Relaxed surfaces of GaPd3Li4 (Im-3m)

Miller indices refer to the conventional cell with roughly a = 6.0 Å. A slab's termination, or an adsorbate's site, needn't be the most stable one. Unless it was free, the lattice is the bulk crystal's, which may come from another functional.

A (211) slab (5 Ga, 20 Li and 15 Pd atoms), relaxed in r2SCAN with the first 12 atoms held:
40
Lattice="5.1383 0 0 0 8.3909 0 0 0 26.3912" pbc="T T F"
Li 0.856 2.098 11.984
Pd 3.426 2.098 11.984
Li 0.856 6.293 11.984
Pd 3.426 6.293 11.984
Ga 1.713 0 13.196
Li 4.282 0 13.196
Pd 1.713 4.195 13.196
Li 4.282 4.195 13.196
Pd 0 2.098 14.407
Li 2.569 2.098 14.407
Pd 0 6.293 14.407
Li 2.569 6.293 14.407
Li 2.933 2.093 7.097
Ga 2.401 6.014 7.279
Pd 4.964 6.075 7.263
Li 0.71 3.823 7.901
Li 0.893 8.336 8.266
Pd 3.363 4.133 8.564
Li 4.211 1.863 9.507
Li 4.002 6.536 9.493
Pd 1.627 2.163 9.562
Pd 1.382 6.101 9.575
Ga 5.032 4.181 10.597
Li 2.616 8.388 10.625
Li 2.48 4.192 10.867
Pd 0.123 8.387 10.863
Li 0.946 4.192 15.524
Pd 3.302 8.387 15.528
Ga 3.531 4.181 15.794
Li 0.81 8.388 15.766
Pd 1.799 2.163 16.829
Pd 2.044 6.101 16.816
Li 4.353 1.863 16.884
Li 4.562 6.536 16.898
Pd 0.063 4.133 17.827
Li 2.532 8.336 18.125
Li 2.715 3.823 18.491
Ga 1.024 6.014 19.112
Pd 3.6 6.075 19.128
Li 0.493 2.093 19.294

A (211) slab (5 Ga, 20 Li and 15 Pd atoms), relaxed in r2SCAN with the first 16 atoms held:
40
Lattice="5.1383 0 0 0 8.3909 0 0 0 25.1801" pbc="T T F"
Li 0.856 2.098 10.773
Pd 3.426 2.098 10.773
Li 0.856 6.293 10.773
Pd 3.426 6.293 10.773
Ga 1.713 0 11.984
Li 4.282 0 11.984
Pd 1.713 4.195 11.984
Li 4.282 4.195 11.984
Pd 0 2.098 13.196
Li 2.569 2.098 13.196
Pd 0 6.293 13.196
Li 2.569 6.293 13.196
Li 0.856 0 14.407
Pd 3.426 0 14.407
Li 0.856 4.195 14.407
Ga 3.426 4.195 14.407
Li 3.273 0 6.473
Li 0.838 4.195 6.665
Ga 0.853 0 7.429
Pd 3.433 4.195 7.504
Li 4.199 1.938 8.236
Li 4.199 6.453 8.236
Pd 1.614 2.206 8.314
Pd 1.614 6.185 8.314
Ga 0.038 4.195 9.3
Li 2.638 0 9.444
Pd 0.057 0 9.726
Li 2.586 4.195 9.709
Li 4.354 2.097 15.52
Li 4.354 6.294 15.52
Pd 1.762 2.113 15.699
Pd 1.762 6.278 15.699
Pd 0.085 4.195 16.802
Li 2.559 0 16.886
Ga 5.124 0 16.9
Li 2.695 4.195 16.981
Pd 3.89 1.956 17.804
Pd 3.89 6.435 17.804
Li 1.231 2.224 18.353
Li 1.231 6.167 18.353

A (110) slab (3 Ga, 12 Li and 9 Pd atoms), relaxed in r2SCAN with the first 8 atoms held:
24
Lattice="5.1383 0 0 -1.7128 4.8445 0 0 0 24.7686" pbc="T T F"
Li 0.856 1.211 11.335
Pd 3.426 1.211 11.335
Pd 0 3.633 11.335
Li 2.569 3.633 11.335
Pd 0 0 13.433
Li 2.569 0 13.433
Li -0.856 2.422 13.433
Ga 1.713 2.422 13.433
Li 0.894 1.265 6.735
Li 2.531 3.58 6.735
Pd 3.531 1.137 7.408
Pd -0.105 3.708 7.408
Ga 0 0 9.005
Pd 1.713 2.422 9.125
Li 2.569 0 9.361
Li -0.856 2.422 9.361
Li 0.904 1.279 15.462
Li 2.521 3.566 15.462
Pd 3.502 1.157 15.691
Pd -0.077 3.687 15.691
Ga 0 0 17.379
Pd 1.713 2.422 17.499
Li 2.569 0 17.999
Li -0.856 2.422 17.999

A (411) slab (8 Ga, 32 Li and 24 Pd atoms), relaxed in r2SCAN with the first 20 atoms held:
64
Lattice="8.3909 0 0 -4.1954 8.8999 0 0 0 25.4678" pbc="T T F"
Pd 2.098 0 11.335
Pd 6.293 0 11.335
Li 0 4.45 11.335
Li 4.195 4.45 11.335
Pd 0 1.978 12.035
Ga 4.195 1.978 12.035
Li -2.098 6.428 12.035
Li 2.098 6.428 12.035
Pd 2.098 3.955 12.734
Pd 6.293 3.955 12.734
Li 0 8.405 12.734
Li 4.195 8.405 12.734
Li 2.098 1.483 13.433
Li 6.293 1.483 13.433
Ga 0 5.933 13.433
Pd 4.195 5.933 13.433
Li 0 3.461 14.132
Li 4.195 3.461 14.132
Pd -2.098 7.911 14.132
Pd 2.098 7.911 14.132
Li 1.931 8.167 6.554
Li 0.099 1.366 6.835
Ga 4.138 1.44 7.407
Li 6.096 3.472 7.603
Li 2.28 3.447 7.697
Pd 4.133 8.017 7.938
Pd -0.112 7.988 8.029
Li 0.008 5.452 8.284
Pd 6.4 1.035 8.505
Pd 1.944 1.003 8.558
Li 4.162 5.531 8.625
Ga -0.018 2.811 9.163
Ga 2.06 7.343 9.21
Pd 4.221 2.986 9.334
Li -2.202 7.268 9.295
Pd -1.925 4.721 9.832
Pd 1.978 4.851 9.832
Li 4.19 0.449 9.988
Li -0.017 0.243 10.085
Li 2.075 2.443 10.649
Pd -0.015 6.83 10.628
Li 6.32 2.408 10.671
Pd 4.212 1.05 14.761
Li -2.092 5.382 14.8
Li 2.107 5.388 14.803
Ga -0.088 0.884 14.926
Li 4.242 7.256 15.396
Li 0.005 7.421 15.643
Pd 6.128 3.025 15.705
Pd 2.231 3.043 15.793
Li 2.248 0.402 16.21
Pd 0.019 4.972 16.314
Li 6.071 0.382 16.394
Ga 4.203 4.782 16.398
Pd 2.396 6.605 16.872
Li -0.135 2.491 17.023
Pd -2.269 6.572 16.959
Li 4.178 2.154 17.26
Pd 4.153 8.738 17.274
Li -1.925 4.359 18.033
Li 1.951 4.369 18.045
Pd 1.87 1.717 18.233
Li 0.128 6.786 18.265
Ga -2.285 8.247 18.696

A (321) slab (7 Ga, 28 Li and 21 Pd atoms), relaxed in r2SCAN with the first 20 atoms held:
56
Lattice="5.1383 0 0 -1.7128 12.8173 0 0 0 25.3801" pbc="T T F"
Ga 0 2.747 11.104
Li 2.569 2.747 11.104
Li -0.856 9.155 11.104
Pd 1.713 9.155 11.104
Li 0.856 0.458 11.897
Pd 3.426 0.458 11.897
Pd 0 6.866 11.897
Li 2.569 6.866 11.897
Li 0.856 4.578 12.69
Pd 3.426 4.578 12.69
Ga 0 10.986 12.69
Li 2.569 10.986 12.69
Pd 1.713 2.289 13.483
Li 4.282 2.289 13.483
Li 0.856 8.697 13.483
Pd 3.426 8.697 13.483
Pd 0 0 14.276
Li 2.569 0 14.276
Li -0.856 6.409 14.276
Ga 1.713 6.409 14.276
Li 0.015 7.834 6.953
Pd 3.203 1.106 7.233
Li -1.129 12.403 7.483
Li 2.481 5.385 7.718
Li 0.837 2.871 8.11
Ga 1.394 11.723 8.137
Pd -0.152 5.489 8.203
Li 2.677 9.494 8.437
Pd 0.095 9.666 8.789
Pd 3.463 3.21 8.887
Ga 4.027 7.417 9.372
Pd 1.717 0.911 9.531
Li 4.295 0.89 9.477
Li 1.375 7.245 9.493
Pd 3.328 11.422 10.142
Pd 1.495 4.771 10.269
Li 4.062 5.084 10.418
Li 0.764 11.454 10.451
Li -0.86 10.575 14.908
Pd 0.312 4.397 15.112
Li 2.879 3.757 15.18
Pd 1.674 10.592 15.199
Li 0.659 1.932 15.803
Li 2.267 8.303 15.932
Pd -0.314 8.369 16.02
Pd 3.176 5.926 16.409
Pd -0.239 12.346 16.715
Li 2.358 12.558 16.68
Li 0.692 6.202 17.019
Ga 3.524 10.236 17.164
Pd 1.658 3.733 17.385
Li 4.21 3.908 17.811
Li 0.916 10.171 17.778
Ga 2.618 1.53 17.878
Pd 0.011 1.529 18.096
Li 3.566 7.651 18.266
